Relaxed structures from a DFT study of Ru(CO) adsorbed on Ru(0001)

They can include metastable forms and reference structures, such as a clean host or a free molecule. Learned potentials proposed many of the starting structures, and made any amorphous part.

A slab (CORu65), relaxed in rev-vdW-DF2 with the first 32 atoms held:
67
Lattice="10.8425 0 0 -5.4212 9.3898 0 0 0 25" pbc="T T F"
Ru 0 1.565 6
Ru 2.711 1.565 6
Ru 5.421 1.565 6
Ru 8.132 1.565 6
Ru -1.355 3.912 6
Ru 1.355 3.912 6
Ru 4.066 3.912 6
Ru 6.777 3.912 6
Ru -2.711 6.26 6
Ru 0 6.26 6
Ru 2.711 6.26 6
Ru 5.421 6.26 6
Ru -4.066 8.607 6
Ru -1.355 8.607 6
Ru 1.355 8.607 6
Ru 4.066 8.607 6
Ru 1.355 0.783 8.138
Ru 4.066 0.783 8.138
Ru 6.777 0.783 8.138
Ru 9.487 0.783 8.138
Ru 0 3.13 8.138
Ru 2.711 3.13 8.138
Ru 5.421 3.13 8.138
Ru 8.132 3.13 8.138
Ru -1.355 5.477 8.138
Ru 1.355 5.477 8.138
Ru 4.066 5.477 8.138
Ru 6.777 5.477 8.138
Ru -2.711 7.825 8.138
Ru 0 7.825 8.138
Ru 2.711 7.825 8.138
Ru 5.421 7.825 8.138
Ru 6.782 3.897 10.249
Ru 0.007 1.566 10.265
Ru 2.714 1.568 10.265
Ru 5.428 1.562 10.264
Ru 8.134 1.563 10.27
Ru -1.348 3.916 10.258
Ru 1.361 3.908 10.271
Ru 4.071 3.913 10.258
Ru -2.714 6.257 10.265
Ru 0.012 6.264 10.277
Ru 2.712 6.261 10.277
Ru 5.438 6.257 10.269
Ru -4.061 8.604 10.262
Ru -1.351 8.603 10.276
Ru 1.361 8.598 10.271
Ru 4.074 8.604 10.277
Ru 1.359 0.782 12.327
Ru 4.064 0.792 12.332
Ru 6.777 0.763 12.349
Ru 9.486 0.793 12.331
Ru -0.019 3.134 12.333
Ru 2.731 3.131 12.335
Ru -1.318 5.496 12.33
Ru 1.356 5.468 12.331
Ru 4.039 5.492 12.332
Ru -2.698 7.843 12.33
Ru -0.001 7.832 12.332
Ru 2.72 7.835 12.33
Ru 5.414 7.843 12.33
Ru 5.319 3.062 12.388
Ru 8.232 3.072 12.383
Ru 6.782 5.564 12.446
Ru 6.777 3.64 14.187
C 6.775 5.658 14.433
O 6.769 6.26 15.456

A slab (CORu65), relaxed in rev-vdW-DF2 with the first 32 atoms held:
67
Lattice="10.8425 0 0 -5.4212 9.3898 0 0 0 25" pbc="T T F"
Ru 0 1.565 6
Ru 2.711 1.565 6
Ru 5.421 1.565 6
Ru 8.132 1.565 6
Ru -1.355 3.912 6
Ru 1.355 3.912 6
Ru 4.066 3.912 6
Ru 6.777 3.912 6
Ru -2.711 6.26 6
Ru 0 6.26 6
Ru 2.711 6.26 6
Ru 5.421 6.26 6
Ru -4.066 8.607 6
Ru -1.355 8.607 6
Ru 1.355 8.607 6
Ru 4.066 8.607 6
Ru 1.355 0.783 8.138
Ru 4.066 0.783 8.138
Ru 6.777 0.783 8.138
Ru 9.487 0.783 8.138
Ru 0 3.13 8.138
Ru 2.711 3.13 8.138
Ru 5.421 3.13 8.138
Ru 8.132 3.13 8.138
Ru -1.355 5.477 8.138
Ru 1.355 5.477 8.138
Ru 4.066 5.477 8.138
Ru 6.777 5.477 8.138
Ru -2.711 7.825 8.138
Ru 0 7.825 8.138
Ru 2.711 7.825 8.138
Ru 5.421 7.825 8.138
Ru 0.002 1.563 10.263
Ru 2.714 1.562 10.264
Ru 5.427 1.563 10.264
Ru 8.136 1.561 10.259
Ru -1.349 3.908 10.282
Ru 1.364 3.914 10.263
Ru 4.072 3.905 10.27
Ru 6.777 3.911 10.261
Ru -2.71 6.252 10.265
Ru 0.01 6.252 10.262
Ru 2.72 6.262 10.278
Ru 5.425 6.259 10.278
Ru -4.062 8.601 10.264
Ru -1.352 8.604 10.268
Ru 1.363 8.602 10.262
Ru 4.072 8.597 10.285
Ru 1.358 0.783 12.33
Ru 4.069 0.783 12.324
Ru 6.769 0.779 12.331
Ru 9.485 0.765 12.34
Ru 2.691 3.127 12.333
Ru 5.44 3.125 12.335
Ru 1.365 5.487 12.341
Ru 4.067 5.465 12.332
Ru 6.779 5.485 12.341
Ru -2.706 7.818 12.334
Ru -0.002 7.821 12.331
Ru 2.704 7.822 12.335
Ru 5.435 7.822 12.334
Ru 0.114 3.066 12.39
Ru 8.017 3.058 12.39
Ru -1.351 5.623 12.36
Ru -1.365 3.711 14.157
C -1.266 2.307 15.439
O 9.642 1.393 16.147

A slab (CORu65), relaxed in rev-vdW-DF2 with the first 32 atoms held:
67
Lattice="10.8425 0 0 -5.4212 9.3898 0 0 0 25" pbc="T T F"
Ru 0 1.565 6
Ru 2.711 1.565 6
Ru 5.421 1.565 6
Ru 8.132 1.565 6
Ru -1.355 3.912 6
Ru 1.355 3.912 6
Ru 4.066 3.912 6
Ru 6.777 3.912 6
Ru -2.711 6.26 6
Ru 0 6.26 6
Ru 2.711 6.26 6
Ru 5.421 6.26 6
Ru -4.066 8.607 6
Ru -1.355 8.607 6
Ru 1.355 8.607 6
Ru 4.066 8.607 6
Ru 1.355 0.783 8.138
Ru 4.066 0.783 8.138
Ru 6.777 0.783 8.138
Ru 9.487 0.783 8.138
Ru 0 3.13 8.138
Ru 2.711 3.13 8.138
Ru 5.421 3.13 8.138
Ru 8.132 3.13 8.138
Ru -1.355 5.477 8.138
Ru 1.355 5.477 8.138
Ru 4.066 5.477 8.138
Ru 6.777 5.477 8.138
Ru -2.711 7.825 8.138
Ru 0 7.825 8.138
Ru 2.711 7.825 8.138
Ru 5.421 7.825 8.138
Ru -4.065 8.602 10.25
Ru 0.001 1.567 10.276
Ru 2.712 1.564 10.255
Ru 5.427 1.559 10.26
Ru 8.138 1.568 10.28
Ru -1.348 3.898 10.278
Ru 1.365 3.91 10.269
Ru 4.07 3.908 10.265
Ru 6.79 3.911 10.271
Ru 0.001 6.248 10.269
Ru -2.707 6.272 10.278
Ru 2.714 6.254 10.264
Ru 5.433 6.26 10.271
Ru -1.352 8.602 10.255
Ru 1.367 8.605 10.27
Ru 4.076 8.603 10.273
Ru 1.341 0.783 12.327
Ru 9.492 0.776 12.331
Ru 0.024 3.128 12.328
Ru 2.724 3.101 12.331
Ru 5.419 3.126 12.329
Ru 8.127 3.111 12.331
Ru 1.373 5.486 12.328
Ru 4.071 5.471 12.324
Ru 6.743 5.469 12.332
Ru 2.718 7.822 12.328
Ru 5.449 7.815 12.332
Ru 6.773 0.785 12.357
Ru 4.072 0.876 12.353
Ru -1.361 5.419 12.373
Ru 0.141 7.785 12.382
Ru -2.76 7.828 12.454
C -1.832 7.003 14.056
Ru -1.018 8.769 14.256
O -1.686 5.919 14.621

A slab (CORu65), relaxed in rev-vdW-DF2 with the first 32 atoms held:
67
Lattice="10.8425 0 0 -5.4212 9.3898 0 0 0 25" pbc="T T F"
Ru 0 1.565 6
Ru 2.711 1.565 6
Ru 5.421 1.565 6
Ru 8.132 1.565 6
Ru -1.355 3.912 6
Ru 1.355 3.912 6
Ru 4.066 3.912 6
Ru 6.777 3.912 6
Ru -2.711 6.26 6
Ru 0 6.26 6
Ru 2.711 6.26 6
Ru 5.421 6.26 6
Ru -4.066 8.607 6
Ru -1.355 8.607 6
Ru 1.355 8.607 6
Ru 4.066 8.607 6
Ru 1.355 0.783 8.138
Ru 4.066 0.783 8.138
Ru 6.777 0.783 8.138
Ru 9.487 0.783 8.138
Ru 0 3.13 8.138
Ru 2.711 3.13 8.138
Ru 5.421 3.13 8.138
Ru 8.132 3.13 8.138
Ru -1.355 5.477 8.138
Ru 1.355 5.477 8.138
Ru 4.066 5.477 8.138
Ru 6.777 5.477 8.138
Ru -2.711 7.825 8.138
Ru 0 7.825 8.138
Ru 2.711 7.825 8.138
Ru 5.421 7.825 8.138
Ru 0.003 1.556 10.263
Ru 2.715 1.563 10.264
Ru 5.426 1.564 10.268
Ru 8.143 1.56 10.262
Ru -1.349 3.909 10.282
Ru 1.358 3.911 10.263
Ru 4.073 3.912 10.264
Ru 6.783 3.915 10.265
Ru -2.709 6.26 10.261
Ru 0.006 6.258 10.259
Ru 2.722 6.26 10.285
Ru 5.423 6.257 10.278
Ru -4.057 8.606 10.27
Ru -1.351 8.603 10.264
Ru 1.364 8.603 10.262
Ru 4.069 8.598 10.278
Ru 1.348 0.801 12.333
Ru 4.067 0.779 12.324
Ru 6.779 0.786 12.331
Ru 9.484 0.769 12.341
Ru 2.711 3.128 12.33
Ru 5.43 3.13 12.334
Ru 1.369 5.488 12.34
Ru 4.075 5.467 12.334
Ru 6.772 5.472 12.341
Ru -2.697 7.811 12.335
Ru -0.001 7.833 12.331
Ru 2.71 7.832 12.335
Ru 5.433 7.83 12.332
Ru 0.113 3.063 12.39
Ru 8.007 3.054 12.36
Ru -1.35 5.613 12.39
Ru -1.189 4.02 14.156
C 0.079 4.615 15.446
O 0.905 5.001 16.161

A slab (CORu65), relaxed in rev-vdW-DF2 with the first 32 atoms held:
67
Lattice="10.8425 0 0 -5.4212 9.3898 0 0 0 25" pbc="T T F"
Ru 0 1.565 6
Ru 2.711 1.565 6
Ru 5.421 1.565 6
Ru 8.132 1.565 6
Ru -1.355 3.912 6
Ru 1.355 3.912 6
Ru 4.066 3.912 6
Ru 6.777 3.912 6
Ru -2.711 6.26 6
Ru 0 6.26 6
Ru 2.711 6.26 6
Ru 5.421 6.26 6
Ru -4.066 8.607 6
Ru -1.355 8.607 6
Ru 1.355 8.607 6
Ru 4.066 8.607 6
Ru 1.355 0.783 8.138
Ru 4.066 0.783 8.138
Ru 6.777 0.783 8.138
Ru 9.487 0.783 8.138
Ru 0 3.13 8.138
Ru 2.711 3.13 8.138
Ru 5.421 3.13 8.138
Ru 8.132 3.13 8.138
Ru -1.355 5.477 8.138
Ru 1.355 5.477 8.138
Ru 4.066 5.477 8.138
Ru 6.777 5.477 8.138
Ru -2.711 7.825 8.138
Ru 0 7.825 8.138
Ru 2.711 7.825 8.138
Ru 5.421 7.825 8.138
Ru 2.716 1.549 10.249
Ru 0.005 1.566 10.258
Ru 5.428 1.568 10.258
Ru 8.138 1.56 10.271
Ru -1.354 3.913 10.277
Ru 1.372 3.909 10.269
Ru 4.062 3.909 10.266
Ru 6.788 3.917 10.277
Ru -2.705 6.251 10.271
Ru 0.008 6.256 10.277
Ru 2.716 6.257 10.263
Ru 5.426 6.255 10.276
Ru -4.06 8.604 10.264
Ru -1.353 8.605 10.27
Ru 1.362 8.608 10.265
Ru 4.069 8.61 10.265
Ru 6.757 0.787 12.334
Ru 9.508 0.784 12.335
Ru -0.027 3.144 12.332
Ru 5.459 3.149 12.331
Ru 8.133 3.12 12.331
Ru -1.346 5.487 12.331
Ru 1.348 5.495 12.33
Ru 4.079 5.495 12.33
Ru 6.775 5.484 12.332
Ru -2.711 7.806 12.349
Ru -0.002 7.835 12.331
Ru 2.714 7.824 12.327
Ru 5.42 7.834 12.332
Ru 1.253 0.714 12.388
Ru 4.166 0.724 12.383
Ru 2.716 3.215 12.445
Ru 2.711 1.291 14.188
C 2.714 3.307 14.434
O 2.715 3.909 15.457
